Relaxed structures: I-42d CdSiAs2(101) on Pm-3m BaSnO3(110)

2 cells of CdSiAs2(101) on 3 of BaSnO3(110), with [010] along [1-10]; the film is strained by −0.3% and −1.2% in the plane and +0.7% along its normal. The learned potential PET-MAD placed the film on the substrate, for up to three pairs of terminations. DFT then relaxed up to 6 Å on each side of the interface, with the rest of the substrate held and the rest of the film rigid, and the same atoms of each slab alone.

The interface (40 As, 21 Ba, 20 Cd, 63 O, 20 Si and 21 Sn atoms), relaxed in r2SCAN+rVV10:
185
Lattice="0 5.8312 0 -12.3698 0 0 0 0 60.48" pbc="T T F"
O -10.307 4.471 6.609
O -6.184 4.471 6.609
O -2.061 4.471 6.609
Ba -8.245 5.684 7.617
Ba -4.122 5.684 7.617
Ba 0.001 5.684 7.617
O -8.245 2.621 7.761
O -4.122 2.621 7.761
O 0.001 2.621 7.761
Sn -10.307 2.974 7.858
Sn -6.183 2.974 7.858
Sn -2.06 2.974 7.858
O -10.308 1.304 9.056
O -6.185 1.304 9.056
O -2.061 1.304 9.056
O -10.312 4.23 9.429
O -6.188 4.23 9.429
O -2.065 4.23 9.429
O -8.247 0.017 10.688
O -4.124 0.017 10.688
O -0.001 0.017 10.688
Ba -8.249 2.889 10.739
Ba -4.126 2.889 10.739
Ba -0.003 2.889 10.739
Sn -10.309 5.826 10.692
Sn -6.185 5.826 10.692
Sn -2.062 5.826 10.692
O -10.308 1.458 12.161
O -6.185 1.458 12.161
O -2.062 1.458 12.161
O -10.308 4.373 12.161
O -6.185 4.373 12.161
O -2.062 4.373 12.161
Ba -8.246 0 13.619
Ba -4.123 0 13.619
Ba 0 0 13.619
Sn -10.308 2.916 13.619
O -8.246 2.916 13.619
Sn -6.185 2.916 13.619
O -4.123 2.916 13.619
Sn -2.062 2.916 13.619
O 0 2.916 13.619
O -10.308 1.458 15.077
O -6.185 1.458 15.077
O -2.062 1.458 15.077
O -10.308 4.373 15.077
O -6.185 4.373 15.077
O -2.062 4.373 15.077
Sn -10.308 0 16.534
O -8.246 0 16.534
Sn -6.185 0 16.534
O -4.123 0 16.534
Sn -2.062 0 16.534
O 0 0 16.534
Ba -8.246 2.916 16.534
Ba -4.123 2.916 16.534
Ba 0 2.916 16.534
O -10.308 1.458 17.992
O -6.185 1.458 17.992
O -2.062 1.458 17.992
O -10.308 4.373 17.992
O -6.185 4.373 17.992
O -2.062 4.373 17.992
Ba -8.246 0 19.45
Ba -4.123 0 19.45
Ba 0 0 19.45
Sn -10.308 2.916 19.45
O -8.246 2.916 19.45
Sn -6.185 2.916 19.45
O -4.123 2.916 19.45
Sn -2.062 2.916 19.45
O 0 2.916 19.45
O -10.308 1.458 20.908
O -6.185 1.458 20.908
O -2.062 1.458 20.908
O -10.308 4.373 20.908
O -6.185 4.373 20.908
O -2.062 4.373 20.908
O -0.006 0.028 22.284
Ba -8.24 2.897 22.31
Ba -4.113 2.897 22.339
Ba -0.013 2.897 22.331
Sn -10.339 0.002 22.373
O -8.261 0.007 22.397
O -4.098 0.021 22.382
Sn -2.041 0.004 22.391
Sn -6.167 5.81 22.364
O -6.164 4.221 23.644
O -2.038 4.236 23.633
O -10.4 4.319 23.731
O -6.136 1.315 23.921
O -10.397 1.317 23.991
O -1.994 1.322 24.053
O -8.279 2.723 25.063
Sn -6.2 2.896 25.207
Sn -10.313 2.96 25.186
Sn -2.034 3.018 25.221
O -4.091 2.736 25.34
Ba -8.227 5.722 25.253
O -12.341 2.726 25.421
Ba -4.112 5.775 25.428
Ba -12.307 5.733 25.768
O -6.221 4.518 26.357
O -2.031 4.509 26.474
O -10.09 4.282 26.645
As -6.837 1.584 27.721
Cd -5.24 3.53 28.078
Cd -8.8 3.402 28.286
As -10.794 1.752 29.016
As -4.011 5.278 29.371
Si -6.086 0.574 29.697
As -2.022 2.188 29.963
Si -12.313 3.131 30.095
As -8.036 5.09 30.198
Si -9.905 0.513 30.837
Si -3.746 3.526 30.944
As -11.774 4.967 31.344
As -5.58 2.091 31.43
Cd -1.46 0.656 32.106
Cd -7.635 3.485 32.224
As -9.499 1.742 32.825
As -3.245 4.71 32.898
Cd -5.188 0.557 33.503
Cd -11.373 3.473 33.503
As -1 1.998 34.377
As -7.185 4.913 34.377
Si -8.977 0.545 34.81
Si -2.792 3.46 34.81
As -4.678 2.224 35.474
As -10.863 5.139 35.474
Si -0.39 0.542 36.123
Si -6.576 3.458 36.123
As -8.367 2.001 36.557
As -2.182 4.917 36.557
Cd -4.181 0.55 37.441
Cd -10.366 3.465 37.441
As -12.274 1.767 38.083
As -6.089 4.683 38.083
Cd -7.984 0.557 38.731
Cd -1.799 3.473 38.731
As -3.796 1.998 39.606
As -9.981 4.913 39.606
Si -11.773 0.545 40.038
Si -5.588 3.46 40.038
As -7.474 2.224 40.703
As -1.289 5.139 40.703
Si -3.186 0.542 41.351
Si -9.371 3.458 41.351
As -11.162 2.001 41.786
As -4.977 4.917 41.786
Cd -6.977 0.55 42.67
Cd -0.792 3.465 42.67
As -2.7 1.767 43.311
As -8.885 4.683 43.311
Cd -10.78 0.557 43.96
Cd -4.595 3.473 43.96
As -6.591 1.998 44.834
As -0.407 4.913 44.834
Si -2.199 0.545 45.267
Si -8.383 3.46 45.267
As -10.27 2.224 45.931
As -4.085 5.139 45.931
Si -5.982 0.542 46.58
Si -12.167 3.458 46.58
As -1.588 2.001 47.014
As -7.773 4.917 47.014
Cd -9.772 0.55 47.898
Cd -3.588 3.465 47.898
As -5.495 1.774 48.516
As -11.665 4.662 48.554
Cd -1.218 0.525 49.146
Cd -7.273 3.569 49.26
As -9.333 2.057 50.002
As -3.233 4.933 50.036
Si -5.029 0.597 50.491
Si -11.204 3.416 50.527
As -0.754 2.196 51.13
Si -8.831 0.222 51.263
As -6.771 5.089 51.42
Si -2.659 3.484 51.834
As -4.678 2.253 52.178
As -10.361 4.683 52.345
Cd -0.279 0.099 52.655
Cd -3.502 0.421 53.448
As -1.974 4.333 53.917

The strained slab of I-42d CdSiAs2(101) alone (40 As, 20 Cd and 20 Si atoms), relaxed in r2SCAN+rVV10:
80
Lattice="0 5.8312 0 -12.3698 0 0 0 0 40.32" pbc="T T F"
As -6.816 1.344 6.924
Cd -5.29 3.272 7.388
Cd -8.51 2.933 8.191
As -10.816 1.707 8.534
As -4.136 5.113 8.677
Si -6.157 0.513 9.028
As -2.038 2.121 9.442
Si -12.331 3.063 9.654
As -8.055 5.041 9.698
Si -9.948 0.441 10.339
Si -3.789 3.456 10.364
As -5.583 1.965 10.824
As -11.835 4.937 10.85
Cd -1.535 0.6 11.592
Cd -7.59 3.396 11.701
As -9.508 1.692 12.3
As -3.308 4.636 12.336
Cd -5.218 0.499 12.964
Cd -11.403 3.415 12.964
As -1.029 1.94 13.839
As -7.214 4.856 13.839
Si -9.006 0.487 14.271
Si -2.821 3.402 14.271
As -4.708 2.166 14.936
As -10.893 5.082 14.936
Si -0.42 0.485 15.584
Si -6.605 3.4 15.584
As -8.396 1.943 16.019
As -2.211 4.859 16.019
Cd -4.21 0.492 16.902
Cd -10.395 3.407 16.902
As -12.304 1.709 17.544
As -6.119 4.625 17.544
Cd -8.013 0.499 18.193
Cd -1.828 3.415 18.193
As -3.825 1.94 19.067
As -10.01 4.856 19.067
Si -11.802 0.487 19.5
Si -5.617 3.402 19.5
As -7.504 2.166 20.164
As -1.319 5.082 20.164
Si -3.216 0.485 20.813
Si -9.401 3.4 20.813
As -11.192 1.943 21.247
As -5.007 4.859 21.247
Cd -7.006 0.492 22.131
Cd -0.821 3.407 22.131
As -2.73 1.709 22.773
As -8.915 4.625 22.773
Cd -10.809 0.499 23.421
Cd -4.624 3.415 23.421
As -6.621 1.94 24.296
As -0.436 4.856 24.296
Si -2.228 0.487 24.728
Si -8.413 3.402 24.728
As -10.299 2.166 25.393
As -4.114 5.082 25.393
Si -6.011 0.485 26.041
Si -12.196 3.4 26.041
As -1.618 1.943 26.476
As -7.803 4.859 26.476
Cd -9.802 0.492 27.359
Cd -3.617 3.407 27.359
As -5.524 1.716 27.977
As -11.694 4.604 28.015
Cd -1.248 0.468 28.608
Cd -7.302 3.511 28.722
As -9.362 2 29.464
As -3.263 4.875 29.497
Si -5.058 0.539 29.952
Si -11.234 3.358 29.988
As -0.783 2.138 30.591
Si -8.861 0.164 30.724
As -6.8 5.031 30.881
Si -2.689 3.426 31.295
As -4.707 2.195 31.64
As -10.39 4.625 31.807
Cd -0.308 0.041 32.116
Cd -3.531 0.363 32.91
As -2.004 4.275 33.379
